Relaxed structures: CsGeO6Cl

A uniaxial stress strained CsGeO6Cl along [11-20]. Positive strain is tensile. The atoms and the rest of the lattice relaxed, so that the only stress is the imposed one.

CsGeO6Cl (P312), relaxed in HSE06 (VASP):
{"group": "P312", "cell": {"a": 4.72, "c": 6.806}, "sites": [["Cl", "1f", "2/3", "1/3", 0.5], ["Cs", "1a", 0, 0, 0], ["Ge", "1d", "1/3", "2/3", 0.5], ["O", "6l", 0.3955, 0.0357, 0.6429]]}

CsGeO6Cl (P312), relaxed in PBEsol (VASP):
{"group": "P312", "cell": {"a": 4.76, "c": 6.719}, "sites": [["Cl", "1f", "2/3", "1/3", 0.5], ["Cs", "1a", 0, 0, 0], ["Ge", "1d", "1/3", "2/3", 0.5], ["O", "6l", 0.3936, 0.0327, 0.6484]]}

CsGeO6Cl (P312), -1.6% uniaxial strain along [11-20], relaxed in HSE06 (VASP):
{"group": "C2", "cell": {"a": 4.644, "b": 8.231, "c": 6.817, "beta": 90.63}, "sites": [["Cl", "2b", 0, 0.6658, 0.5], ["Cs", "2a", 0, 0.0006, 0], ["Ge", "2b", 0, 0.3352, 0.5], ["O", "4c", 0.1228, 0.5182, 0.3574], ["O", "4c", 0.1597, 0.8014, 0.3566], ["O", "4c", 0.2109, 0.1795, 0.3579]]}

CsGeO6Cl (P312), -1.6% uniaxial strain along [11-20], relaxed in PBEsol (VASP):
{"group": "C2", "cell": {"a": 4.684, "b": 8.303, "c": 6.731, "beta": 90.7}, "sites": [["Cl", "2b", 0, 0.6659, 0.5], ["Cs", "2a", 0, 0.0006, 0], ["Ge", "2b", 0, 0.3354, 0.5], ["O", "4c", 0.1228, 0.5166, 0.3518], ["O", "4c", 0.1615, 0.8024, 0.351], ["O", "4c", 0.2082, 0.1801, 0.3528]]}

CsGeO6Cl (P312), -1.6% uniaxial strain along [11-20], relaxed in r2SCAN (VASP):
{"group": "C2", "cell": {"a": 4.671, "b": 8.281, "c": 6.82, "beta": 90.67}, "sites": [["Cl", "2b", 0, 0.6659, 0.5], ["Cs", "2a", 0, 0.0006, 0], ["Ge", "2b", 0, 0.3353, 0.5], ["O", "4c", 0.1235, 0.5163, 0.3546], ["O", "4c", 0.1617, 0.8028, 0.3538], ["O", "4c", 0.2077, 0.18, 0.3555]]}

CsGeO6Cl (P312), -0.8% uniaxial strain along [11-20], relaxed in HSE06 (VASP):
{"group": "C2", "cell": {"a": 4.682, "b": 8.203, "c": 6.812, "beta": 90.29}, "sites": [["Cl", "2b", 0, 0.6662, 0.5], ["Cs", "2a", 0, 0.0003, 0], ["Ge", "2b", 0, 0.3343, 0.5], ["O", "4c", 0.1227, 0.518, 0.3573], ["O", "4c", 0.161, 0.8018, 0.3568], ["O", "4c", 0.2133, 0.1797, 0.3575]]}

CsGeO6Cl (P312), -0.8% uniaxial strain along [11-20], relaxed in PBEsol (VASP):
{"group": "C2", "cell": {"a": 4.722, "b": 8.273, "c": 6.725, "beta": 90.33}, "sites": [["Cl", "2b", 0, 0.6663, 0.5], ["Cs", "2a", 0, 0.0003, 0], ["Ge", "2b", 0, 0.3344, 0.5], ["O", "4c", 0.1229, 0.5165, 0.3517], ["O", "4c", 0.1629, 0.8028, 0.3513], ["O", "4c", 0.2108, 0.1803, 0.3522]]}

CsGeO6Cl (P312), -0.8% uniaxial strain along [11-20], relaxed in r2SCAN (VASP):
{"group": "C2", "cell": {"a": 4.709, "b": 8.251, "c": 6.814, "beta": 90.31}, "sites": [["Cl", "2b", 0, 0.6663, 0.5], ["Cs", "2a", 0, 0.0003, 0], ["Ge", "2b", 0, 0.3343, 0.5], ["O", "4c", 0.1235, 0.5162, 0.3545], ["O", "4c", 0.1631, 0.8032, 0.3541], ["O", "4c", 0.2102, 0.1802, 0.3549]]}

CsGeO6Cl (P312), +0.8% uniaxial strain along [11-20], relaxed in HSE06 (VASP):
{"group": "C2", "cell": {"a": 4.758, "b": 8.148, "c": 6.8, "beta": 90.25}, "sites": [["Cl", "2b", 0, 0.3329, 0.5], ["Cs", "2a", 0, 0.0003, 0], ["Ge", "2b", 0, 0.6676, 0.5], ["O", "4c", 0.1219, 0.4823, 0.6432], ["O", "4c", 0.1628, 0.1973, 0.6427], ["O", "4c", 0.2176, 0.82, 0.6433]]}

CsGeO6Cl (P312), +0.8% uniaxial strain along [11-20], relaxed in PBEsol (VASP):
{"group": "C2", "cell": {"a": 4.798, "b": 8.216, "c": 6.712, "beta": 90.28}, "sites": [["Cl", "2b", 0, 0.3329, 0.5], ["Cs", "2a", 0, 0.0002, 0], ["Ge", "2b", 0, 0.6677, 0.5], ["O", "4c", 0.1224, 0.4839, 0.6486], ["O", "4c", 0.1651, 0.1964, 0.6482], ["O", "4c", 0.2152, 0.8194, 0.649]]}

CsGeO6Cl (P312), +0.8% uniaxial strain along [11-20], relaxed in r2SCAN (VASP):
{"group": "C2", "cell": {"a": 4.785, "b": 8.195, "c": 6.802, "beta": 90.27}, "sites": [["Cl", "2b", 0, 0.3329, 0.5], ["Cs", "2a", 0, 0.0003, 0], ["Ge", "2b", 0, 0.6676, 0.5], ["O", "4c", 0.1229, 0.4841, 0.6458], ["O", "4c", 0.1653, 0.196, 0.6454], ["O", "4c", 0.2144, 0.8195, 0.6462]]}

CsGeO6Cl (P312), +1.6% uniaxial strain along [11-20], relaxed in HSE06 (VASP):
{"group": "C2", "cell": {"a": 4.796, "b": 8.121, "c": 6.794, "beta": 90.47}, "sites": [["Cl", "2b", 0, 0.3325, 0.5], ["Cs", "2a", 0, 0.0005, 0], ["Ge", "2b", 0, 0.6685, 0.5], ["O", "4c", 0.1212, 0.4825, 0.6434], ["O", "4c", 0.1634, 0.1969, 0.6426], ["O", "4c", 0.2193, 0.8198, 0.6437]]}

CsGeO6Cl (P312), +1.6% uniaxial strain along [11-20], relaxed in PBEsol (VASP):
{"group": "C2", "cell": {"a": 4.836, "b": 8.188, "c": 6.705, "beta": 90.55}, "sites": [["Cl", "2b", 0, 0.3325, 0.5], ["Cs", "2a", 0, 0.0004, 0], ["Ge", "2b", 0, 0.6686, 0.5], ["O", "4c", 0.122, 0.484, 0.6489], ["O", "4c", 0.166, 0.196, 0.6479], ["O", "4c", 0.2172, 0.8192, 0.6496]]}

CsGeO6Cl (P312), +1.6% uniaxial strain along [11-20], relaxed in r2SCAN (VASP):
{"group": "C2", "cell": {"a": 4.823, "b": 8.169, "c": 6.796, "beta": 90.51}, "sites": [["Cl", "2b", 0, 0.3325, 0.5], ["Cs", "2a", 0, 0.0006, 0], ["Ge", "2b", 0, 0.6685, 0.5], ["O", "4c", 0.1223, 0.4843, 0.6461], ["O", "4c", 0.1661, 0.1956, 0.6451], ["O", "4c", 0.2163, 0.8193, 0.6466]]}

CsGeO6Cl (P312), +1.6% uniaxial strain along [11-20], other dimensions held, relaxed in HSE06 (VASP):
{"group": "C2", "cell": {"a": 4.796, "b": 8.175, "c": 6.805, "beta": 90.0}, "sites": [["Cl", "2b", 0, 0.3328, 0.5], ["Cs", "2a", 0, 0.0003, 0], ["Ge", "2b", 0, 0.6679, 0.5], ["O", "4c", 0.1194, 0.4824, 0.6433], ["O", "4c", 0.1621, 0.1977, 0.6426], ["O", "4c", 0.2176, 0.8195, 0.6433]]}

CsGeO6Cl (P312), +1.6% uniaxial strain along [11-20], other dimensions held, relaxed in PBEsol (VASP):
{"group": "C2", "cell": {"a": 4.836, "b": 8.244, "c": 6.719, "beta": 90.0}, "sites": [["Cl", "2b", 0, 0.3328, 0.5], ["Cs", "2a", 0, 0.0002, 0], ["Ge", "2b", 0, 0.668, 0.5], ["O", "4c", 0.1197, 0.4839, 0.6487], ["O", "4c", 0.1644, 0.1968, 0.648], ["O", "4c", 0.2151, 0.8188, 0.649]]}

CsGeO6Cl (P312), +1.6% uniaxial strain along [11-20], other dimensions held, relaxed in r2SCAN (VASP):
{"group": "C2", "cell": {"a": 4.823, "b": 8.223, "c": 6.808, "beta": 90.0}, "sites": [["Cl", "2b", 0, 0.3327, 0.5], ["Cs", "2a", 0, 0.0003, 0], ["Ge", "2b", 0, 0.6679, 0.5], ["O", "4c", 0.1203, 0.4842, 0.646], ["O", "4c", 0.1646, 0.1963, 0.6452], ["O", "4c", 0.2143, 0.819, 0.6461]]}
